Relaxed crystal structures

LaRuBe (P4/nmm), relaxed in r2SCAN+rVV10:
{"group": "P4/nmm", "origin": 2, "cell": {"a": 3.885, "c": 7.356}, "sites": [["La", "2c", 0.25, 0.25, 0.6892], ["Be", "2a", 0.75, 0.25, 0], ["Ru", "2c", 0.25, 0.25, 0.1935]]}

La2Ru2Be3 (P-3m1), relaxed in r2SCAN+rVV10:
{"group": "P-3m1", "cell": {"a": 4.174, "c": 8.916}, "sites": [["Be", "3e", 0.5, 0, 0], ["Ru", "2c", 0, 0, 0.1468], ["La", "2d", "1/3", "2/3", 0.3111]]}

LaMg2RuO6 (C2/m), relaxed in r2SCAN+rVV10:
{"group": "C2/m", "cell": {"a": 5.12, "b": 9.044, "c": 5.873, "beta": 104.56}, "sites": [["Ru", "2b", 0, 0.5, 0], ["Mg", "4g", 0, 0.173, 0], ["La", "2c", 0, 0, 0.5], ["O", "4i", 0.2326, 0, 0.1891], ["O", "8j", 0.2189, 0.3451, 0.1914]]}

LaMg2RuO6 (R-3), relaxed in r2SCAN+rVV10:
{"group": "R-3", "cell": {"a": 5.171, "c": 16.917}, "sites": [["Ru", "3a", 0, 0, 0], ["La", "3b", 0, 0, 0.5], ["Mg", "6c", 0, 0, 0.3158], ["O", "18f", 0.3057, -0.0226, 0.0634]]}

LaV2Ru2Ge (Cmcm), relaxed in r2SCAN+rVV10:
{"group": "Cmcm", "cell": {"a": 4.188, "b": 24.226, "c": 4.186}, "sites": [["V", "4c", 0, 0.0325, 0.25], ["V", "4c", 0, 0.4676, 0.25], ["Ru", "4c", 0, 0.91, 0.25], ["Ru", "4c", 0, 0.59, 0.25], ["Ge", "4c", 0, 0.1534, 0.25], ["La", "4c", 0, 0.3115, 0.25]]}

LaV2Ru2Be (Cmcm), relaxed in r2SCAN+rVV10:
{"group": "Cmcm", "cell": {"a": 4.201, "b": 21.476, "c": 4.199}, "sites": [["V", "4c", 0, 0.035, 0.25], ["V", "4c", 0, 0.4627, 0.25], ["Ru", "4c", 0, 0.8966, 0.25], ["Ru", "4c", 0, 0.603, 0.25], ["Be", "4c", 0, 0.1511, 0.25], ["La", "4c", 0, 0.2966, 0.25]]}

LaV2Ru2Cu (Cmcm), relaxed in r2SCAN+rVV10:
{"group": "Cmcm", "cell": {"a": 4.246, "b": 22.14, "c": 4.239}, "sites": [["V", "4c", 0, 0.0356, 0.25], ["V", "4c", 0, 0.4641, 0.25], ["Ru", "4c", 0, 0.9043, 0.25], ["Ru", "4c", 0, 0.5957, 0.25], ["Cu", "4c", 0, 0.1638, 0.25], ["La", "4c", 0, 0.3038, 0.25]]}

RuBe (Pm-3m), relaxed in r2SCAN+rVV10:
{"group": "Pm-3m", "cell": {"a": 2.764}, "sites": [["Ru", "1a", 0, 0, 0], ["Be", "1b", 0.5, 0.5, 0.5]]}

LaRuAsO (P4/nmm), relaxed in r2SCAN+rVV10:
{"group": "P4/nmm", "origin": 2, "cell": {"a": 4.11, "c": 8.508}, "sites": [["La", "2c", 0.25, 0.25, 0.1406], ["Ru", "2b", 0.75, 0.25, 0.5], ["As", "2c", 0.25, 0.25, 0.6504], ["O", "2a", 0.75, 0.25, 0]]}
